Relaxed structures: P63/mmc PtSn(10-10) on Cmcm HfGe2(021)

4 cells of PtSn(10-10) on 3 of HfGe2(021), with [2-423] along [31-2]; the film is strained by +3.7% and +1.1% in the plane and −2.2% along its normal. The learned potential PET-MAD placed the film on the substrate, for up to three pairs of terminations. DFT then relaxed up to 6 Å on each side of the interface, with the rest of the substrate held and the rest of the film rigid, and the same atoms of each slab alone.

The interface (48 Ge, 24 Hf, 32 Pt and 32 Sn atoms), relaxed in r2SCAN+rVV10:
136
Lattice="5.6696 8.3498 0 -5.6696 8.3498 0 0 0 40.32" pbc="T T F"
Ge -1.886 5.053 7.006
Ge 1.893 5.053 7.006
Ge 0.003 13.403 7.006
Ge -3.775 9.561 7.264
Ge 0.004 9.561 7.264
Ge 3.784 9.561 7.264
Hf -3.779 6.831 8.193
Hf 0 6.831 8.193
Hf 3.78 6.831 8.193
Hf -0.001 3.294 8.367
Hf -1.891 11.644 8.367
Hf 1.888 11.644 8.367
Ge 0.003 0.497 8.887
Ge -1.887 8.847 8.887
Ge 1.893 8.847 8.887
Ge -1.891 5.274 9.491
Ge 1.889 5.274 9.491
Ge -0.001 13.624 9.491
Ge -1.891 2.855 10.304
Ge 1.888 2.855 10.304
Ge -0.001 11.205 10.304
Ge -3.779 7.943 10.755
Ge 0 7.943 10.755
Ge 3.78 7.943 10.755
Hf -0.001 5.174 11.488
Hf -1.891 13.524 11.488
Hf 1.889 13.524 11.488
Hf -0.002 1.496 11.737
Hf -1.891 9.846 11.737
Hf 1.888 9.846 11.737
Ge -1.89 7.091 12.418
Ge 1.89 7.091 12.418
Ge 0 15.441 12.418
Ge -1.89 3.712 12.815
Ge 1.89 3.712 12.815
Ge 0 12.062 12.815
Ge -3.78 9.644 13.693
Ge 0 9.644 13.693
Ge 3.78 9.644 13.693
Ge -3.78 6.265 14.091
Ge 0 6.265 14.091
Ge 3.78 6.265 14.091
Hf 0 3.498 14.784
Hf -1.886 11.872 14.802
Hf 1.886 11.872 14.802
Hf -1.879 8.204 15.041
Hf 1.88 8.205 15.041
Hf 0 16.544 15.033
Ge -1.912 5.419 15.765
Ge 1.912 5.419 15.765
Ge 0.001 13.759 15.814
Ge -3.744 10.435 16.182
Ge 3.745 10.435 16.184
Ge 0 10.485 16.22
Ge -3.774 7.979 16.971
Ge 3.775 7.976 16.97
Ge 0.001 8.118 17.044
Ge 0.001 4.607 17.456
Ge -1.906 12.882 17.712
Ge 1.907 12.882 17.714
Hf 0.001 1.724 17.996
Hf -1.881 10.078 18.187
Hf 1.882 10.079 18.189
Hf -1.841 6.582 18.29
Hf 1.842 6.583 18.291
Hf 0 14.883 18.334
Ge -1.662 3.728 19.21
Ge 1.665 3.727 19.21
Ge -3.87 8.443 19.455
Ge 3.874 8.446 19.454
Ge -0.001 12.152 19.463
Ge 0.001 8.272 19.665
Sn -2.865 6.222 21.021
Sn 2.88 6.223 21.018
Sn -2.523 10.398 21.063
Sn 2.534 10.399 21.065
Pt -1.415 4.036 21.819
Pt 1.431 4.037 21.817
Pt 4.22 8.42 22.05
Pt -1.345 12.591 22.043
Pt -1.348 8.213 22.109
Pt 1.362 8.212 22.108
Pt -4.206 8.419 22.051
Pt 1.365 12.592 22.053
Sn 0.008 2.091 23.064
Sn 0.007 6.03 23.072
Sn 0.007 10.417 23.142
Sn 0.007 14.721 23.108
Sn -2.78 4.133 24.29
Sn 2.799 4.133 24.285
Sn -2.824 8.301 24.385
Sn 2.839 8.301 24.384
Pt -1.403 6.203 25.447
Pt 1.42 6.202 25.447
Pt -4.255 10.4 25.444
Pt 4.271 10.399 25.444
Pt -1.415 10.405 25.464
Pt 1.43 10.405 25.465
Pt -1.404 14.557 25.462
Pt 1.42 14.558 25.464
Sn 0.008 4.131 26.585
Sn 0.008 8.306 26.585
Sn 0.008 12.481 26.585
Sn 0.008 16.656 26.585
Sn -2.826 6.218 27.811
Sn 2.844 6.218 27.811
Sn -2.826 10.392 27.811
Sn 2.844 10.392 27.811
Pt -1.411 4.127 28.924
Pt 1.427 4.129 28.926
Pt -4.243 8.304 28.926
Pt -1.412 8.302 28.924
Pt 1.427 8.304 28.926
Pt 4.258 8.302 28.924
Pt -1.411 12.477 28.924
Pt 1.427 12.479 28.926
Sn 0.009 2.042 30.03
Sn 0.009 6.217 30.03
Sn 0.009 10.392 30.03
Sn 0.009 14.567 30.03
Sn -2.824 8.3 31.279
Sn 2.846 8.3 31.279
Sn -2.824 12.475 31.279
Sn 2.846 12.475 31.279
Pt -1.423 6.209 32.328
Pt 1.442 6.212 32.325
Pt -4.228 10.386 32.325
Pt -1.423 10.384 32.328
Pt 1.442 10.386 32.325
Pt 4.247 10.384 32.328
Pt -1.423 14.559 32.328
Pt 1.442 14.561 32.325
Sn 0.013 4.126 33.304
Sn 0.013 8.301 33.304
Sn 0.013 12.476 33.304
Sn 0.013 16.651 33.304

The strained slab of P63/mmc PtSn(10-10) alone (32 Pt and 32 Sn atoms), relaxed in r2SCAN+rVV10:
64
Lattice="5.6696 8.3498 0 -5.6696 8.3498 0 0 0 25.6" pbc="T T F"
Sn -2.824 6.211 6.706
Sn 2.846 6.211 6.706
Sn -2.824 10.386 6.706
Sn 2.846 10.386 6.706
Pt -1.408 4.124 7.683
Pt 1.429 4.123 7.682
Pt -4.241 8.298 7.682
Pt -1.408 8.299 7.683
Pt 1.429 8.298 7.682
Pt 4.261 8.299 7.683
Pt -1.408 12.474 7.683
Pt 1.429 12.473 7.682
Sn 0.011 2.036 8.681
Sn 0.011 6.211 8.681
Sn 0.011 10.386 8.681
Sn 0.011 14.561 8.681
Sn -2.825 8.301 9.989
Sn 2.844 8.301 9.989
Sn -2.825 12.476 9.989
Sn 2.844 12.476 9.989
Pt -1.397 6.213 11.059
Pt 1.416 6.213 11.06
Pt -4.254 10.388 11.06
Pt -1.397 10.388 11.059
Pt 1.416 10.388 11.06
Pt 4.272 10.388 11.059
Pt -1.397 14.563 11.059
Pt 1.416 14.563 11.06
Sn 0.009 4.126 12.187
Sn 0.009 8.301 12.187
Sn 0.009 12.476 12.187
Sn 0.009 16.651 12.187
Sn -2.825 6.213 13.413
Sn 2.845 6.213 13.413
Sn -2.825 10.387 13.413
Sn 2.845 10.387 13.413
Pt -1.41 4.122 14.526
Pt 1.428 4.124 14.528
Pt -4.242 8.299 14.528
Pt -1.41 8.297 14.526
Pt 1.428 8.299 14.528
Pt 4.259 8.297 14.526
Pt -1.41 12.472 14.526
Pt 1.428 12.474 14.528
Sn 0.01 2.037 15.632
Sn 0.01 6.212 15.632
Sn 0.01 10.387 15.632
Sn 0.01 14.562 15.632
Sn -2.822 8.295 16.881
Sn 2.847 8.295 16.881
Sn -2.822 12.47 16.881
Sn 2.847 12.47 16.881
Pt -1.422 6.204 17.93
Pt 1.443 6.207 17.928
Pt -4.227 10.381 17.928
Pt -1.422 10.379 17.93
Pt 1.443 10.381 17.928
Pt 4.248 10.379 17.93
Pt -1.422 14.554 17.93
Pt 1.443 14.556 17.928
Sn 0.014 4.121 18.906
Sn 0.014 8.296 18.906
Sn 0.014 12.471 18.906
Sn 0.014 16.646 18.906
